Relaxed structures: I-42d CuInS2(110) on P4/nmm BiOF(001)

2 cells of CuInS2(110) on 6 of BiOF(001), with [1-10] along [100]; the film is strained by +0.8% and −4.1% in the plane and +1.2% along its normal. The learned potential PET-MAD placed the film on the substrate, for up to three pairs of terminations. DFT then relaxed up to 6 Å on each side of the interface, with the rest of the substrate held and the rest of the film rigid, and the same atoms of each slab alone.

The interface (36 Bi, 24 Cu, 36 F, 24 In, 36 O and 48 S atoms), relaxed in r2SCAN+rVV10:
204
Lattice="7.4578 0 0 0 11.1867 0 0 0 56" pbc="T T F"
F 2.001 0.173 7.577
F 5.73 0.173 7.577
F 2.001 3.902 7.577
F 5.73 3.902 7.577
F 2.001 7.631 7.577
F 5.73 7.631 7.577
Bi 3.627 1.746 8.401
Bi 7.356 1.746 8.401
Bi 3.627 5.475 8.401
Bi 7.356 5.475 8.401
Bi 3.627 9.204 8.401
Bi 7.356 9.204 8.401
O 1.844 1.847 9.709
O 5.573 1.847 9.709
O 3.713 3.707 9.708
O 7.442 3.707 9.708
O 1.844 5.576 9.709
O 5.573 5.576 9.709
O 3.713 7.436 9.708
O 7.442 7.436 9.708
O 1.844 9.305 9.709
O 5.573 9.305 9.709
O 3.713 11.164 9.708
O 7.442 11.164 9.708
Bi 1.819 3.669 10.997
Bi 5.548 3.669 10.997
Bi 1.819 7.398 10.997
Bi 5.548 7.398 10.997
Bi 1.819 11.127 10.997
Bi 5.548 11.127 10.997
F 0.049 1.937 11.87
F 3.778 1.937 11.87
F 0.049 5.666 11.87
F 3.778 5.666 11.87
F 0.049 9.395 11.87
F 3.778 9.395 11.87
F 1.864 0 13.75
F 5.593 0 13.75
F 1.864 3.729 13.75
F 5.593 3.729 13.75
F 1.864 7.458 13.75
F 5.593 7.458 13.75
Bi 0 1.864 14.6
Bi 3.729 1.864 14.6
Bi 0 5.593 14.6
Bi 3.729 5.593 14.6
Bi 0 9.322 14.6
Bi 3.729 9.322 14.6
O 0 0 15.897
O 3.729 0 15.897
O 1.864 1.864 15.897
O 5.593 1.864 15.897
O 0 3.729 15.897
O 3.729 3.729 15.897
O 1.864 5.593 15.897
O 5.593 5.593 15.897
O 0 7.458 15.897
O 3.729 7.458 15.897
O 1.864 9.322 15.897
O 5.593 9.322 15.897
Bi 1.864 0 17.195
Bi 5.593 0 17.195
Bi 1.864 3.729 17.195
Bi 5.593 3.729 17.195
Bi 1.864 7.458 17.195
Bi 5.593 7.458 17.195
F 0 1.864 18.045
F 3.729 1.864 18.045
F 0 5.593 18.045
F 3.729 5.593 18.045
F 0 9.322 18.045
F 3.729 9.322 18.045
F 1.801 3.927 19.924
F 5.688 3.927 19.922
F 1.963 11.018 19.907
F 5.525 10.989 19.902
F 1.893 7.411 19.993
F 5.588 7.429 19.996
Bi 3.715 1.823 20.779
Bi 0.001 1.952 20.778
Bi 3.716 5.627 20.824
Bi 7.448 5.555 20.797
Bi 7.441 9.318 20.796
Bi 3.717 9.373 20.775
O 7.449 0.019 21.955
O 1.865 1.879 21.993
O 5.59 1.882 21.973
O 3.726 3.723 22.005
O 3.735 0 22.056
O 0.006 3.747 22.081
O 1.866 9.323 22.119
O 5.587 9.32 22.128
O 1.862 5.607 22.185
O 5.59 5.602 22.177
O 7.454 7.448 22.178
O 3.717 7.481 22.209
Bi 5.635 0.07 23.343
Bi 1.744 0.066 23.401
Bi 1.923 3.688 23.401
Bi 5.505 3.682 23.4
Bi 1.839 7.499 23.37
Bi 5.594 7.475 23.383
F 7.457 1.741 23.922
F 3.799 1.976 23.986
F 0.057 9.633 24.177
F 3.739 5.144 24.252
F 0.036 5.147 24.597
F 3.743 9.945 24.792
S 5.759 1.185 26.436
S 1.814 1.299 26.389
S 2.047 6.868 26.539
S 5.481 7.054 26.511
In 7.396 5.654 26.725
In 3.707 11.048 26.675
Cu 0.137 0.103 27.121
Cu 3.874 5.671 27.076
Cu 1.853 2.427 28.354
S 3.622 3.938 28.387
In 5.647 2.531 28.492
S 0.172 4.004 28.547
Cu 5.598 8.088 28.514
S 7.361 9.568 28.464
In 1.931 8.184 28.607
S 3.91 9.626 28.673
S 2 1.247 30.327
Cu 0.044 5.296 30.435
S 5.749 6.779 30.365
In 3.766 5.309 30.46
In 0.033 10.957 30.503
Cu 3.751 10.976 30.505
S 5.515 1.236 30.603
S 1.788 6.775 30.63
S 7.388 4.006 32.325
S 3.659 9.599 32.325
In 1.91 2.538 32.445
Cu 5.632 2.547 32.444
Cu 1.903 8.141 32.444
In 5.638 8.131 32.445
S 3.883 4.013 32.564
S 0.154 9.607 32.564
S 5.749 1.215 34.289
S 2.02 6.808 34.289
In 0.044 5.336 34.408
Cu 3.769 5.343 34.415
Cu 0.04 10.936 34.415
In 3.773 10.93 34.408
S 1.794 1.21 34.53
S 5.523 6.803 34.53
S 3.659 4.006 36.258
S 7.388 9.599 36.258
Cu 1.903 2.547 36.377
In 5.638 2.538 36.378
In 1.91 8.131 36.378
Cu 5.632 8.141 36.377
S 0.154 4.013 36.497
S 3.883 9.607 36.497
S 2.02 1.215 38.222
S 5.749 6.808 38.222
Cu 0.04 5.343 38.348
In 3.773 5.336 38.341
In 0.044 10.93 38.341
Cu 3.769 10.936 38.348
S 5.523 1.21 38.462
S 1.794 6.803 38.462
S 7.388 4.006 40.191
S 3.659 9.599 40.191
In 1.91 2.538 40.311
Cu 5.632 2.547 40.309
Cu 1.903 8.141 40.309
In 5.638 8.131 40.311
S 3.883 4.013 40.429
S 0.154 9.607 40.429
S 5.749 1.215 42.155
S 2.02 6.808 42.155
In 0.044 5.336 42.273
Cu 3.769 5.343 42.281
Cu 0.04 10.936 42.281
In 3.773 10.93 42.273
S 1.794 1.21 42.395
S 5.523 6.803 42.395
S 3.669 4.022 44.118
S 7.398 9.615 44.118
In 5.621 2.525 44.24
Cu 1.911 2.564 44.235
In 1.892 8.119 44.24
Cu 5.639 8.157 44.235
S 0.135 4.011 44.375
S 3.864 9.605 44.375
S 2.103 1.186 46.047
S 5.832 6.78 46.047
In 3.847 5.366 46.21
In 0.118 10.959 46.21
S 5.51 1.136 46.281
S 1.782 6.729 46.281
Cu 0.041 5.141 46.39
Cu 3.77 10.735 46.39
Cu 5.675 2.932 47.549
Cu 1.946 8.525 47.549
In 1.746 3 47.641
In 5.475 8.594 47.641
S 3.851 4.032 48.27
S 0.122 9.626 48.27
S 7.297 4.137 48.411
S 3.568 9.73 48.411

The strained slab of I-42d CuInS2(110) alone (24 Cu, 24 In and 48 S atoms), relaxed in r2SCAN+rVV10:
96
Lattice="7.4578 0 0 0 11.1867 0 0 0 35.84" pbc="T T F"
S 1.682 1.366 6.865
S 5.411 6.959 6.865
S 5.708 1.261 6.999
S 1.98 6.854 6.999
In 3.599 0.223 7.611
In 7.328 5.816 7.611
Cu 0.065 0.155 7.716
Cu 3.794 5.748 7.716
Cu 1.899 2.38 8.878
Cu 5.628 7.973 8.878
S 3.632 3.962 8.994
S 7.361 9.556 8.994
In 5.695 2.593 9.069
In 1.966 8.187 9.069
S 0.233 4.008 9.216
S 3.962 9.601 9.216
S 2 1.236 10.897
S 5.728 6.829 10.897
Cu 0.043 5.375 11.041
In 3.747 5.353 11.04
In 0.018 10.946 11.04
Cu 3.772 10.968 11.041
S 5.52 1.252 11.162
S 1.791 6.846 11.162
S 7.381 4.029 12.886
S 3.652 9.622 12.886
In 1.903 2.561 13.006
Cu 5.625 2.57 13.005
Cu 1.897 8.164 13.005
In 5.632 8.154 13.006
S 3.876 4.037 13.125
S 0.147 9.63 13.125
S 5.742 1.238 14.85
S 2.014 6.831 14.85
In 0.037 5.359 14.969
Cu 3.762 5.366 14.976
Cu 0.033 10.959 14.976
In 3.766 10.953 14.969
S 1.787 1.233 15.09
S 5.516 6.827 15.09
S 3.652 4.029 16.819
S 7.381 9.622 16.819
Cu 1.897 2.57 16.937
In 5.632 2.561 16.939
In 1.903 8.154 16.939
Cu 5.625 8.164 16.937
S 0.147 4.037 17.058
S 3.876 9.63 17.058
S 2.014 1.238 18.783
S 5.742 6.831 18.783
Cu 0.033 5.366 18.909
In 3.766 5.359 18.901
In 0.037 10.953 18.901
Cu 3.762 10.959 18.909
S 5.516 1.233 19.023
S 1.787 6.827 19.023
S 7.381 4.029 20.752
S 3.652 9.622 20.752
In 1.903 2.561 20.872
Cu 5.625 2.57 20.87
Cu 1.897 8.164 20.87
In 5.632 8.154 20.872
S 3.876 4.037 20.99
S 0.147 9.63 20.99
S 5.742 1.238 22.716
S 2.014 6.831 22.716
In 0.037 5.359 22.834
Cu 3.762 5.366 22.841
Cu 0.033 10.959 22.841
In 3.766 10.953 22.834
S 1.787 1.233 22.956
S 5.516 6.827 22.956
S 3.662 4.045 24.679
S 7.391 9.638 24.679
In 5.614 2.549 24.801
Cu 1.904 2.587 24.795
In 1.885 8.142 24.801
Cu 5.633 8.181 24.795
S 0.128 4.034 24.936
S 3.857 9.628 24.936
S 2.096 1.209 26.608
S 5.825 6.803 26.608
S 5.504 1.159 26.842
In 3.84 5.389 26.77
S 1.775 6.752 26.842
In 0.112 10.982 26.77
Cu 0.034 5.164 26.951
Cu 3.763 10.758 26.951
Cu 5.668 2.955 28.11
Cu 1.939 8.548 28.11
In 1.739 3.023 28.201
In 5.468 8.617 28.201
S 3.844 4.056 28.831
S 0.115 9.649 28.831
S 7.29 4.16 28.972
S 3.561 9.753 28.972
